Relaxed structures: P-3m1 NiTe2(0001) on P-1 HfZrO4(101) [baddeleyite (-101)]

8 cells of NiTe2(0001) on 3 of HfZrO4(101), with [1-100] along [10-1]; the film is strained by +1.2% and +1.1% in the plane and −1.6% along its normal. The learned potential PET-MAD placed the film on the substrate, for up to three pairs of terminations. DFT then relaxed up to 6 Å on each side of the interface, with the rest of the substrate held and the rest of the film rigid, and the same atoms of each slab alone.

The strained slab of P-3m1 NiTe2(0001) alone (24 Ni and 48 Te atoms), relaxed in r2SCAN+rVV10:
72
Lattice="0.001 6.738 0 -15.5807 0 0 0 0 26.88" pbc="T T F"
Te -12.104 0.339 6.927
Te -8.209 0.339 6.927
Te -4.313 0.339 6.927
Te -0.418 0.339 6.927
Te -14.051 3.708 6.927
Te -10.156 3.708 6.927
Te -6.261 3.708 6.927
Te -2.365 3.708 6.927
Ni -12.103 2.582 8.224
Ni -8.208 2.582 8.224
Ni -4.313 2.582 8.224
Ni -0.418 2.582 8.224
Ni -14.05 5.951 8.224
Ni -10.155 5.951 8.224
Ni -6.26 5.951 8.224
Ni -2.365 5.951 8.224
Te -14.051 1.454 9.496
Te -10.156 1.454 9.496
Te -6.261 1.454 9.496
Te -2.366 1.454 9.496
Te -12.103 4.824 9.496
Te -8.208 4.824 9.495
Te -4.313 4.823 9.496
Te -0.417 4.823 9.496
Te -12.102 0.355 12.16
Te -8.207 0.355 12.16
Te -4.311 0.355 12.16
Te -0.416 0.355 12.16
Te -14.049 3.724 12.16
Te -10.154 3.724 12.16
Te -6.258 3.724 12.16
Te -2.363 3.724 12.16
Ni -12.101 2.601 13.442
Ni -8.206 2.601 13.442
Ni -4.311 2.601 13.442
Ni -0.416 2.601 13.442
Ni -14.048 5.97 13.442
Ni -10.153 5.97 13.442
Ni -6.258 5.97 13.442
Ni -2.363 5.97 13.442
Te -14.049 1.478 14.724
Te -10.154 1.478 14.724
Te -6.259 1.478 14.724
Te -2.364 1.478 14.724
Te -12.101 4.847 14.724
Te -8.206 4.847 14.724
Te -4.311 4.847 14.724
Te -0.415 4.847 14.724
Te -12.102 0.363 17.424
Te -8.207 0.363 17.424
Te -4.312 0.363 17.424
Te -0.416 0.363 17.424
Te -14.049 3.732 17.424
Te -10.154 3.732 17.424
Te -6.259 3.732 17.424
Te -2.364 3.732 17.424
Ni -12.1 2.612 18.682
Ni -8.205 2.612 18.682
Ni -4.31 2.612 18.682
Ni -0.415 2.612 18.682
Ni -14.047 5.981 18.682
Ni -10.152 5.981 18.682
Ni -6.257 5.981 18.682
Ni -2.362 5.981 18.682
Te -14.049 1.488 19.984
Te -10.154 1.488 19.984
Te -6.259 1.488 19.984
Te -2.364 1.488 19.984
Te -12.101 4.857 19.984
Te -8.206 4.857 19.984
Te -4.311 4.857 19.984
Te -0.415 4.857 19.984

The interface (30 Hf, 24 Ni, 120 O, 48 Te and 30 Zr atoms), relaxed in r2SCAN+rVV10:
252
Lattice="0.001 6.738 0 -15.5807 0 0 0 0 48" pbc="T T F"
O -12.523 5.844 6.505
O -7.329 5.844 6.505
O -2.135 5.844 6.505
O -11.714 2.094 7.407
O -6.52 2.094 7.407
O -1.327 2.094 7.407
Hf -12.764 4.057 7.432
Hf -7.571 4.057 7.432
Hf -2.377 4.057 7.432
O -14.162 2.438 7.612
O -8.968 2.438 7.612
O -3.774 2.438 7.612
Hf -13.022 0.579 7.815
Hf -7.829 0.579 7.815
Hf -2.635 0.579 7.815
O -13.919 5.322 8.445
O -8.725 5.322 8.445
O -3.532 5.322 8.445
O -11.277 4.267 8.675
O -6.083 4.267 8.675
O -0.889 4.267 8.675
Zr -10.499 2.293 9.108
Zr -5.305 2.293 9.108
Zr -0.112 2.293 9.108
O -11.627 0.296 9.319
O -6.433 0.296 9.319
O -1.24 0.296 9.319
O -14.265 0.764 9.635
O -9.071 0.764 9.635
O -3.878 0.764 9.635
Zr -15.325 5.556 9.859
Zr -10.131 5.556 9.859
Zr -4.938 5.556 9.859
O -14.655 3.598 10.395
O -9.462 3.598 10.395
O -4.268 3.598 10.395
O -12.056 2.464 10.598
O -6.862 2.464 10.598
O -1.669 2.464 10.598
Hf -12.726 0.568 11.224
Hf -7.533 0.568 11.224
Hf -2.339 0.568 11.224
O -11.705 5.305 11.387
O -6.512 5.305 11.387
O -1.318 5.305 11.387
O -14.192 5.781 11.652
O -8.998 5.781 11.652
O -3.805 5.781 11.652
Hf -13.147 3.766 11.757
Hf -7.953 3.766 11.757
Hf -2.759 3.766 11.757
O -13.801 1.837 12.399
O -8.608 1.837 12.399
O -3.414 1.837 12.399
O -11.214 0.728 12.589
O -6.02 0.728 12.589
O -0.827 0.728 12.589
Zr -10.567 5.521 13.235
Zr -5.374 5.521 13.235
Zr -0.18 5.521 13.235
O -11.621 3.54 13.374
O -6.427 3.54 13.374
O -1.234 3.54 13.374
O -14.269 4.016 13.617
O -9.076 4.016 13.617
O -3.882 4.016 13.617
Zr -15.323 2.035 13.757
Zr -10.129 2.035 13.757
Zr -4.936 2.035 13.757
O -14.677 0.089 14.402
O -9.484 0.089 14.402
O -4.29 0.089 14.402
O -12.089 5.718 14.593
O -6.896 5.718 14.593
O -1.702 5.718 14.593
Hf -12.74 3.766 15.204
Hf -7.546 3.766 15.204
Hf -2.352 3.766 15.204
O -11.705 1.782 15.352
O -6.512 1.782 15.352
O -1.318 1.782 15.352
O -14.198 2.268 15.607
O -9.005 2.268 15.607
O -3.811 2.268 15.607
Hf -13.164 0.285 15.755
Hf -7.97 0.285 15.755
Hf -2.777 0.285 15.755
O -13.814 5.07 16.367
O -8.62 5.07 16.367
O -3.426 5.07 16.367
O -11.226 3.961 16.557
O -6.033 3.961 16.557
O -0.839 3.961 16.557
Zr -10.581 2.016 17.203
Zr -5.387 2.016 17.203
Zr -0.193 2.016 17.203
O -11.634 0.034 17.342
O -6.441 0.034 17.342
O -1.247 0.034 17.342
O -14.283 0.511 17.585
O -9.089 0.511 17.585
O -3.895 0.511 17.585
Zr -15.335 5.267 17.725
Zr -10.142 5.267 17.725
Zr -4.948 5.267 17.725
O -14.69 3.322 18.37
O -9.496 3.322 18.37
O -4.302 3.322 18.37
O -12.102 2.213 18.561
O -6.909 2.213 18.561
O -1.715 2.213 18.561
Hf -12.753 0.261 19.173
Hf -7.559 0.261 19.173
Hf -2.366 0.261 19.173
O -11.718 5.015 19.32
O -6.524 5.015 19.32
O -1.331 5.015 19.32
O -14.211 5.501 19.575
O -9.017 5.501 19.575
O -3.823 5.501 19.575
Hf -13.176 3.517 19.723
Hf -7.983 3.517 19.723
Hf -2.789 3.517 19.723
O -13.827 1.565 20.335
O -8.633 1.565 20.335
O -3.44 1.565 20.335
O -11.24 0.456 20.526
O -6.046 0.456 20.526
O -0.852 0.456 20.526
Zr -10.583 5.265 21.196
Zr -5.393 5.26 21.183
Zr -0.195 5.261 21.193
O -11.648 3.278 21.315
O -6.455 3.269 21.305
O -1.252 3.263 21.297
O -9.112 3.733 21.547
O -3.922 3.73 21.543
O -14.3 3.731 21.566
Zr -15.342 1.732 21.689
Zr -10.156 1.742 21.687
Zr -4.967 1.74 21.688
O -9.474 6.58 22.326
O -4.296 6.572 22.328
O -14.677 6.568 22.358
O -12.07 5.43 22.616
O -6.874 5.42 22.596
O -1.715 5.43 22.554
Hf -12.764 3.489 23.134
Hf -7.577 3.483 23.111
Hf -2.391 3.48 23.088
O -11.736 1.547 23.292
O -6.545 1.536 23.279
O -1.368 1.53 23.268
O -14.25 2 23.618
O -9.058 2.01 23.592
O -3.874 2.008 23.594
Hf -13.141 -0.001 23.841
Hf -7.952 0.005 23.802
Hf -2.788 0 23.779
O -8.777 4.776 24.207
O -3.554 4.759 24.219
O -13.924 4.759 24.291
O -1.002 3.686 24.531
O -6.274 3.661 24.632
O -11.44 3.679 24.651
Zr -10.481 1.721 25.109
Zr -5.311 1.701 25.125
Zr -0.141 1.677 25.075
O -1.254 6.567 25.247
O -11.625 6.619 25.302
O -6.443 6.568 25.28
O -14.373 0.195 25.522
O -9.146 0.206 25.486
O -3.964 0.194 25.477
Zr -5.014 4.993 25.532
Zr -15.44 5 25.555
Zr -10.176 5.016 25.571
O -4.599 3.114 26.384
O -9.725 3.155 26.359
O -15.17 3.07 26.453
Te -6.602 1.855 28.453
Te -2.653 1.895 28.466
Te -12.394 5.244 28.489
Te -8.572 5.27 28.468
Te -4.628 5.302 28.533
Te -0.676 5.303 28.538
Te -10.513 1.816 28.571
Te -14.299 1.905 28.573
Ni -6.578 4.113 29.735
Ni -8.515 0.736 29.791
Ni -4.624 0.792 29.77
Ni -0.719 0.792 29.807
Ni -14.346 4.127 29.825
Ni -10.465 4.096 29.801
Ni -2.672 4.131 29.756
Ni -12.396 0.706 29.898
Te -4.624 3.005 31.046
Te -12.41 2.962 31.079
Te -8.493 2.976 31.056
Te -0.747 3.001 31.061
Te -10.42 6.329 31.105
Te -14.364 6.378 31.118
Te -6.562 6.369 31.056
Te -2.683 6.404 31.092
Te -14.354 1.924 33.717
Te -10.459 1.924 33.717
Te -6.564 1.924 33.717
Te -2.668 1.924 33.717
Te -12.406 5.293 33.717
Te -8.511 5.293 33.717
Te -4.616 5.293 33.717
Te -0.72 5.293 33.717
Ni -12.406 0.801 34.999
Ni -8.511 0.801 34.999
Ni -4.616 0.801 34.999
Ni -0.721 0.801 34.999
Ni -14.354 4.17 34.999
Ni -10.458 4.17 34.999
Ni -6.563 4.17 34.999
Ni -2.668 4.17 34.999
Te -12.406 3.047 36.281
Te -8.511 3.047 36.281
Te -4.616 3.047 36.281
Te -0.721 3.047 36.281
Te -14.353 6.416 36.281
Te -10.458 6.416 36.281
Te -6.563 6.416 36.281
Te -2.668 6.416 36.281
Te -14.354 1.933 38.981
Te -10.459 1.933 38.981
Te -6.564 1.933 38.981
Te -2.669 1.933 38.981
Te -12.406 5.301 38.981
Te -8.511 5.301 38.981
Te -4.616 5.301 38.981
Te -0.721 5.301 38.981
Ni -12.405 0.813 40.239
Ni -8.51 0.813 40.239
Ni -4.615 0.813 40.239
Ni -0.72 0.813 40.239
Ni -14.352 4.182 40.239
Ni -10.457 4.182 40.239
Ni -6.562 4.182 40.239
Ni -2.667 4.182 40.239
Te -12.406 3.058 41.541
Te -8.511 3.058 41.541
Te -4.616 3.058 41.541
Te -0.721 3.058 41.541
Te -14.353 6.427 41.541
Te -10.458 6.427 41.541
Te -6.563 6.427 41.541
Te -2.668 6.427 41.541
